Relaxed crystal structures

Pr2Co2SiC (Immm), relaxed in PBE:
{"group": "Immm", "cell": {"a": 3.954, "b": 6.041, "c": 9.106}, "sites": [["Pr", "4i", 0, 0, 0.3085], ["Co", "4g", 0, 0.2067, 0], ["Si", "2b", 0, 0.5, 0.5], ["C", "2d", 0.5, 0, 0.5]]}

PrFe2SiC (Cmcm), relaxed in PBE:
{"group": "Cmcm", "cell": {"a": 3.938, "b": 10.546, "c": 6.833}, "sites": [["Pr", "4c", 0, 0.5534, 0.25], ["Fe", "8f", 0, 0.8349, 0.0648], ["Si", "4c", 0, 0.2721, 0.25], ["C", "4a", 0, 0, 0]]}

PrFe2SiC (Cmcm), no spin, relaxed in PBE:
{"group": "Cmcm", "cell": {"a": 3.93, "b": 10.566, "c": 6.787}, "sites": [["Pr", "4c", 0, 0.5553, 0.25], ["Fe", "8f", 0, 0.836, 0.0654], ["Si", "4c", 0, 0.273, 0.25], ["C", "4a", 0, 0, 0]]}

CaBe2Si2 (I4/mmm), relaxed in PBE:
{"group": "I4/mmm", "cell": {"a": 3.955, "c": 9.636}, "sites": [["Ca", "2a", 0, 0, 0], ["Be", "4d", 0, 0.5, 0.25], ["Si", "4e", 0, 0, 0.3757]]}

Pr2Cr2Si4C (Cmmm), relaxed in PBE:
{"group": "Cmmm", "cell": {"a": 4.032, "b": 17.95, "c": 4.093}, "sites": [["Pr", "4i", 0, 0.1485, 0], ["Cr", "2b", 0.5, 0, 0], ["Cr", "2d", 0, 0, 0.5], ["Si", "4j", 0, 0.4227, 0.5], ["Si", "4j", 0, 0.2853, 0.5], ["C", "2a", 0, 0, 0]]}

PrCr2Si2C (P4/mmm), relaxed in PBE:
{"group": "P4/mmm", "cell": {"a": 4.002, "c": 5.417}, "sites": [["Pr", "1a", 0, 0, 0], ["Cr", "2e", 0, 0.5, 0.5], ["Si", "2h", 0.5, 0.5, 0.2348], ["C", "1b", 0, 0, 0.5]]}

Pr2Mo2Si4C (Cmmm), relaxed in PBE:
{"group": "Cmmm", "cell": {"a": 4.232, "b": 17.803, "c": 4.262}, "sites": [["Pr", "4i", 0, 0.1499, 0], ["Mo", "2b", 0.5, 0, 0], ["Mo", "2d", 0, 0, 0.5], ["Si", "4j", 0, 0.416, 0.5], ["Si", "4j", 0, 0.2818, 0.5], ["C", "2a", 0, 0, 0]]}

Pr2Cr2Si4C (Cmmm), no spin, relaxed in PBE:
{"group": "Cmmm", "cell": {"a": 4.024, "b": 17.934, "c": 4.08}, "sites": [["Pr", "4i", 0, 0.1481, 0], ["Cr", "2b", 0.5, 0, 0], ["Cr", "2d", 0, 0, 0.5], ["Si", "4j", 0, 0.4226, 0.5], ["Si", "4j", 0, 0.2855, 0.5], ["C", "2a", 0, 0, 0]]}

Pr3Cr4Si6C2 (Cmmm), relaxed in PBE:
{"group": "Cmmm", "cell": {"a": 4.02, "b": 28.861, "c": 4.05}, "sites": [["Pr", "2a", 0, 0, 0], ["Pr", "4i", 0, 0.1865, 0], ["Cr", "4i", 0, 0.406, 0], ["Cr", "4j", 0, 0.0938, 0.5], ["Si", "4j", 0, 0.456, 0.5], ["Si", "4j", 0, 0.3579, 0.5], ["Si", "4j", 0, 0.2721, 0.5], ["C", "4i", 0, 0.0934, 0]]}

PrMn2SiC (Cmcm), relaxed in PBE:
{"group": "Cmcm", "cell": {"a": 3.883, "b": 10.7, "c": 7.091}, "sites": [["Pr", "4c", 0, 0.5472, 0.25], ["Mn", "8f", 0, 0.8324, 0.0636], ["Si", "4c", 0, 0.2677, 0.25], ["C", "4a", 0, 0, 0]]}

Pr2BeSiB6 (Amm2), relaxed in PBE:
{"group": "Amm2", "cell": {"a": 4.153, "b": 4.108, "c": 15.053}, "sites": [["Pr", "2b", 0.5, 0, 0.369], ["Pr", "2b", 0.5, 0, 0.6231], ["Si", "2a", 0, 0, 0.2145], ["Be", "2a", 0, 0, 0.7827], ["B", "2a", 0, 0, 0.0804], ["B", "2a", 0, 0, 0.9094], ["B", "4c", 0.2989, 0, -0.0049], ["B", "4d", 0, 0.2986, -0.0043]]}

Pr2Co3Si5 (Ibam), relaxed in PBE:
{"group": "Ibam", "cell": {"a": 9.696, "b": 11.481, "c": 5.709}, "sites": [["Pr", "8j", 0.2631, 0.3685, 0], ["Co", "8j", 0.1102, 0.1356, 0], ["Co", "4b", 0.5, 0, 0.25], ["Si", "4a", 0, 0, 0.25], ["Si", "8g", 0, 0.2662, 0.25], ["Si", "8j", 0.3501, 0.1036, 0]]}
